Relaxed structures from a DFT study of gaseous NH3; name: ammonia

They can include metastable forms and fragments. An ion may have rearranged or come apart. Learned potentials proposed many of the starting structures.

The cation of NH3 (3 H and 1 N atoms, charge +1, doublet), relaxed in ωB97X-D3(BJ):
4
pbc="F F F"
N -0.001 0 0
H 0.505 -0.602 -0.658
H -0.054 1.01 -0.167
H -0.45 -0.408 0.826
